Relaxed structures: Fm-3m VN(100) on Fm-3m Co2MnGe(100)

2 cells of VN(100) on 1 of Co2MnGe(100), with [010] along [011]; the film is strained by −2.2% and −2.2% in the plane and +1.5% along its normal. The learned potential PET-MAD placed the film on the substrate, for up to three pairs of terminations. DFT then relaxed up to 6 Å on each side of the interface, with the rest of the substrate held and the rest of the film rigid, and the same atoms of each slab alone.

The interface (10 Co, 5 Ge, 5 Mn, 12 N and 12 V atoms), relaxed in r2SCAN+rVV10:
44
Lattice="4.0087 0 0 0 4.0087 0 0 0 38.4" pbc="T T F"
Ge 0 0 6.626
Mn 2.004 2.004 6.626
Co 2.004 0 8.044
Co 0 2.004 8.044
Mn 0 0 9.461
Ge 2.004 2.004 9.461
Co 2.004 0 10.878
Co 0 2.004 10.878
Ge 0 0 12.296
Mn 2.004 2.004 12.296
Co 2.004 0 13.713
Co 0 2.004 13.713
Mn 0 0 15.139
Ge 2.005 2.005 15.136
Co 2.004 0 16.562
Co 0.001 2.005 16.562
Ge 4.008 0 17.964
Mn 2.005 2.005 17.968
Co 2.002 0 19.416
Co 0.002 2.004 19.416
V 4.006 0 21.115
V 2.008 2.006 21.134
N 2.005 0.001 21.3
N 0 2.004 21.3
N 2.004 2.004 23.23
N 0 4.008 23.211
V 4.008 2.002 23.427
V 2.005 4.008 23.426
V 4.006 0.005 25.308
V 2.009 2.01 25.315
N 2.003 0.004 25.531
N 0.003 2.009 25.531
V 0 2 27.582
N 2.004 2 27.582
N 0 4.005 27.582
V 2.004 4.005 27.582
N 0.003 1.995 29.633
N 2.008 3.999 29.633
V 2.007 1.995 29.779
V 0.003 3.999 29.779
V 4.007 2.003 31.582
V 2.003 4.008 31.582
N 2.006 2.004 31.856
N 0.001 4.008 31.856

The slab of Fm-3m Co2MnGe(100) alone (10 Co, 5 Ge and 5 Mn atoms), relaxed in r2SCAN+rVV10:
20
Lattice="4.0087 0 0 0 4.0087 0 0 0 25.92" pbc="T T F"
Ge 0 0 6.582
Mn 2.004 2.004 6.582
Co 2.004 0 7.999
Co 0 2.004 7.999
Mn 0 0 9.417
Ge 2.004 2.004 9.417
Co 2.004 0 10.834
Co 0 2.004 10.834
Ge 0 0 12.251
Mn 2.004 2.004 12.251
Co 2.004 0 13.669
Co 0 2.004 13.669
Mn 0 0 15.088
Ge 2.004 2.004 15.086
Co 2.004 0 16.505
Co 0 2.004 16.505
Ge 0 0 17.937
Mn 2.005 2.004 17.917
Co 2.004 0 19.465
Co 0 2.004 19.465

The strained slab of Fm-3m VN(100) alone (12 N and 12 V atoms), relaxed in r2SCAN+rVV10:
24
Lattice="4.0087 0 0 0 4.0087 0 0 0 24" pbc="T T F"
N 1.993 0.139 6.693
N 0.001 2.154 6.691
V 3.986 0.151 7
V 2.016 2.133 7.001
V 2.073 0.209 8.835
V 3.926 2.076 8.835
N 0.05 0.085 8.919
N 1.94 2.193 8.92
N 2.028 0.156 10.939
N 3.974 2.117 10.94
V 0.036 0.105 11.057
V 1.958 2.169 11.055
V 1.997 0.132 13.027
N 4.001 0.132 13.027
N 1.997 2.136 13.027
V 4.001 2.136 13.027
N 2 0.126 15.078
N 4.004 2.131 15.078
V 4.004 0.126 15.224
V 1.999 2.131 15.224
V 1.995 0.135 17.027
V 3.999 2.139 17.027
N 4.003 0.135 17.302
N 1.998 2.14 17.302

The interface (10 Co, 5 Ge, 5 Mn, 12 N and 12 V atoms), relaxed in r2SCAN+rVV10:
44
Lattice="4.0087 0 0 0 4.0087 0 0 0 38.4" pbc="T T F"
Co 2.004 0 6.631
Co 0 2.004 6.631
Mn 0 0 8.048
Ge 2.004 2.004 8.048
Co 2.004 0 9.465
Co 0 2.004 9.465
Ge 0 0 10.883
Mn 2.004 2.004 10.883
Co 2.004 0 12.3
Co 0 2.004 12.3
Mn 0 0 13.717
Ge 2.004 2.004 13.717
Co 2.003 0 15.136
Co 0.001 2.004 15.136
Mn 2.005 2.004 16.529
Ge 4.008 0 16.562
Co 2.004 0 18.019
Co 0.001 2.004 18.019
Ge 2.005 2.004 19.244
Mn 0.004 0 19.5
V 2.007 0 21.241
V 0.001 2.004 21.241
N 0.002 0 21.542
N 2.007 2.004 21.625
N 2.008 0 23.57
N 0.003 2.004 23.57
V 0.004 4.007 23.643
V 2.007 2.006 23.664
V 0.003 2.009 25.685
V 2.007 4.004 25.687
N 0.001 0.003 25.752
N 2.008 2.001 25.766
V 0.002 0 27.856
N 2.006 0 27.856
N 0.002 2.005 27.856
V 2.006 2.005 27.856
N 2.01 1.999 29.907
N 0.005 4.004 29.907
V 0.005 1.999 30.053
V 2.009 4.003 30.053
V 0 0.004 31.856
V 2.005 2.008 31.856
N 2.008 0.004 32.131
N 0.003 2.008 32.131

The slab of Fm-3m Co2MnGe(100) alone (10 Co, 5 Ge and 5 Mn atoms), relaxed in r2SCAN+rVV10:
20
Lattice="4.0087 0 0 0 4.0087 0 0 0 25.92" pbc="T T F"
Co 2.004 0 6.582
Co 0 2.004 6.582
Mn 0 0 7.999
Ge 2.004 2.004 7.999
Co 2.004 0 9.417
Co 0 2.004 9.417
Ge 0 0 10.834
Mn 2.004 2.004 10.834
Co 2.004 0 12.251
Co 0 2.004 12.251
Mn 0 0 13.669
Ge 2.004 2.004 13.669
Co 2.004 0 15.082
Co 0 2.005 15.082
Ge 0 0 16.504
Mn 2.005 2.004 16.502
Co 2.004 0 17.956
Co 0 2.005 17.956
Ge 2.005 2.004 19.271
Mn 0 0 19.442
